Relaxed structures from a DFT study of the reaction TiCl3* → TiCl2* + Cl* (further dissociation; following TiCl4 → TiCl3* + Cl*; the grafted Ti is bonded to three Mo of the surface) on bare Mo(110)

They can include metastable forms and reference structures, such as a clean host or a free molecule. Learned potentials proposed many of the starting structures, and made any amorphous part.

A slab (Cl4Mo64Ti), relaxed in r2SCAN+rVV10 with the first 32 atoms held:
69
Lattice="10.8912 0 0 -3.6304 10.2683 0 0 0 22.5" pbc="T T F"
Mo 0.908 1.284 6
Mo 3.63 1.284 6
Mo 6.353 1.284 6
Mo 9.076 1.284 6
Mo 0 3.851 6
Mo 2.723 3.851 6
Mo 5.446 3.851 6
Mo 8.168 3.851 6
Mo -0.908 6.418 6
Mo 1.815 6.418 6
Mo 4.538 6.418 6
Mo 7.261 6.418 6
Mo -1.815 8.985 6
Mo 0.908 8.985 6
Mo 3.63 8.985 6
Mo 6.353 8.985 6
Mo 0 0 8.223
Mo 2.723 0 8.223
Mo 5.446 0 8.223
Mo 8.168 0 8.223
Mo -0.908 2.567 8.223
Mo 1.815 2.567 8.223
Mo 4.538 2.567 8.223
Mo 7.261 2.567 8.223
Mo -1.815 5.134 8.223
Mo 0.908 5.134 8.223
Mo 3.63 5.134 8.223
Mo 6.353 5.134 8.223
Mo -2.723 7.701 8.223
Mo 0 7.701 8.223
Mo 2.723 7.701 8.223
Mo 5.446 7.701 8.223
Mo 0.9 1.272 10.429
Mo 6.344 1.287 10.422
Mo 9.049 1.256 10.432
Mo 0.027 3.884 10.412
Mo 8.182 3.864 10.437
Mo -0.92 6.417 10.436
Mo 4.547 6.434 10.44
Mo 3.621 1.289 10.466
Mo 2.733 3.85 10.455
Mo 5.436 3.857 10.472
Mo 1.824 6.436 10.475
Mo 7.269 6.407 10.461
Mo -1.826 8.983 10.464
Mo 0.907 8.983 10.467
Mo 3.615 8.98 10.473
Mo 6.348 8.986 10.464
Mo -0.802 2.619 12.482
Mo 0.839 5.152 12.546
Mo 2.626 0.026 12.586
Mo 5.393 0.025 12.615
Mo 8.161 0.071 12.646
Mo 4.561 2.483 12.62
Mo 7.251 2.523 12.622
Mo 3.596 5.149 12.641
Mo 6.32 5.158 12.597
Mo 2.79 7.63 12.623
Mo -2.703 7.706 12.576
Mo -0.035 7.721 12.627
Mo 5.463 7.685 12.568
Mo 1.844 2.582 12.661
Mo 9.078 5.101 12.652
Mo 7.264 10.248 12.683
Cl 1.47 8.584 14.525
Ti 8.95 2.167 14.57
Cl 3.321 3.482 14.567
Cl 7.529 4.16 14.775
Cl 5.801 10.144 14.949

A slab (Cl4Mo64Ti), relaxed in r2SCAN+rVV10 with the first 32 atoms held:
69
Lattice="10.8912 0 0 -3.6304 10.2683 0 0 0 22.5" pbc="T T F"
Mo 0.908 1.284 6
Mo 3.63 1.284 6
Mo 6.353 1.284 6
Mo 9.076 1.284 6
Mo 0 3.851 6
Mo 2.723 3.851 6
Mo 5.446 3.851 6
Mo 8.168 3.851 6
Mo -0.908 6.418 6
Mo 1.815 6.418 6
Mo 4.538 6.418 6
Mo 7.261 6.418 6
Mo -1.815 8.985 6
Mo 0.908 8.985 6
Mo 3.63 8.985 6
Mo 6.353 8.985 6
Mo 0 0 8.223
Mo 2.723 0 8.223
Mo 5.446 0 8.223
Mo 8.168 0 8.223
Mo -0.908 2.567 8.223
Mo 1.815 2.567 8.223
Mo 4.538 2.567 8.223
Mo 7.261 2.567 8.223
Mo -1.815 5.134 8.223
Mo 0.908 5.134 8.223
Mo 3.63 5.134 8.223
Mo 6.353 5.134 8.223
Mo -2.723 7.701 8.223
Mo 0 7.701 8.223
Mo 2.723 7.701 8.223
Mo 5.446 7.701 8.223
Mo 0.887 1.273 10.43
Mo 6.366 1.282 10.431
Mo 8.172 3.876 10.432
Mo -0.923 6.413 10.448
Mo 4.552 6.428 10.436
Mo 7.254 6.431 10.449
Mo 3.625 1.288 10.472
Mo 9.066 1.297 10.455
Mo 0.011 3.84 10.456
Mo 2.726 3.849 10.455
Mo 5.445 3.867 10.464
Mo 1.816 6.424 10.473
Mo -1.815 8.981 10.457
Mo 0.899 8.966 10.451
Mo 3.62 8.987 10.474
Mo 6.336 8.99 10.459
Mo -1.792 5.159 12.541
Mo -0.001 0.006 12.574
Mo 2.637 0.034 12.571
Mo 4.577 2.443 12.628
Mo -0.859 2.57 12.583
Mo 1.802 2.588 12.636
Mo 7.311 2.606 12.612
Mo 3.597 5.122 12.615
Mo 6.315 5.146 12.629
Mo 0.843 5.158 12.571
Mo 2.793 7.617 12.616
Mo -2.714 7.719 12.58
Mo -0.011 7.745 12.626
Mo 5.454 7.693 12.586
Mo 5.42 0.021 12.669
Mo 8.16 0.013 12.71
Cl 3.257 3.466 14.536
Cl 1.475 8.531 14.537
Ti 6.593 1.406 14.676
Cl 6.788 3.8 14.917
Cl 4.569 10.106 15.283

A slab (Cl4Mo64Ti), relaxed in r2SCAN+rVV10 with the first 32 atoms held:
69
Lattice="10.8912 0 0 -3.6304 10.2683 0 0 0 22.5" pbc="T T F"
Mo 0.908 1.284 6
Mo 3.63 1.284 6
Mo 6.353 1.284 6
Mo 9.076 1.284 6
Mo 0 3.851 6
Mo 2.723 3.851 6
Mo 5.446 3.851 6
Mo 8.168 3.851 6
Mo -0.908 6.418 6
Mo 1.815 6.418 6
Mo 4.538 6.418 6
Mo 7.261 6.418 6
Mo -1.815 8.985 6
Mo 0.908 8.985 6
Mo 3.63 8.985 6
Mo 6.353 8.985 6
Mo 0 0 8.223
Mo 2.723 0 8.223
Mo 5.446 0 8.223
Mo 8.168 0 8.223
Mo -0.908 2.567 8.223
Mo 1.815 2.567 8.223
Mo 4.538 2.567 8.223
Mo 7.261 2.567 8.223
Mo -1.815 5.134 8.223
Mo 0.908 5.134 8.223
Mo 3.63 5.134 8.223
Mo 6.353 5.134 8.223
Mo -2.723 7.701 8.223
Mo 0 7.701 8.223
Mo 2.723 7.701 8.223
Mo 5.446 7.701 8.223
Mo 0.898 1.285 10.431
Mo 6.354 1.29 10.431
Mo 9.056 1.274 10.441
Mo 0.018 3.863 10.434
Mo 8.168 3.853 10.439
Mo -0.926 6.41 10.437
Mo 4.542 6.431 10.434
Mo 3.622 1.293 10.465
Mo 5.441 3.849 10.469
Mo 2.73 3.85 10.459
Mo 1.815 6.431 10.472
Mo 7.256 6.414 10.451
Mo -1.814 8.98 10.458
Mo 0.912 8.989 10.464
Mo 3.619 8.97 10.458
Mo 6.351 8.983 10.456
Mo 2.625 0.027 12.579
Mo 5.392 0.028 12.617
Mo 8.124 0.041 12.608
Mo 4.578 2.489 12.611
Mo -0.876 2.605 12.555
Mo 0.836 5.148 12.555
Mo -1.816 5.151 12.599
Mo 3.583 5.159 12.621
Mo 6.359 5.17 12.559
Mo 2.78 7.621 12.605
Mo -2.662 7.696 12.577
Mo -0.014 7.729 12.646
Mo 5.487 7.708 12.591
Mo -3.611 10.255 12.647
Mo 1.816 2.582 12.66
Mo 7.258 2.597 12.691
Cl 1.499 8.586 14.532
Ti 8.94 1.596 14.612
Cl 3.331 3.477 14.551
Cl 5.793 9.525 14.752
Cl 7.17 2.946 15.269
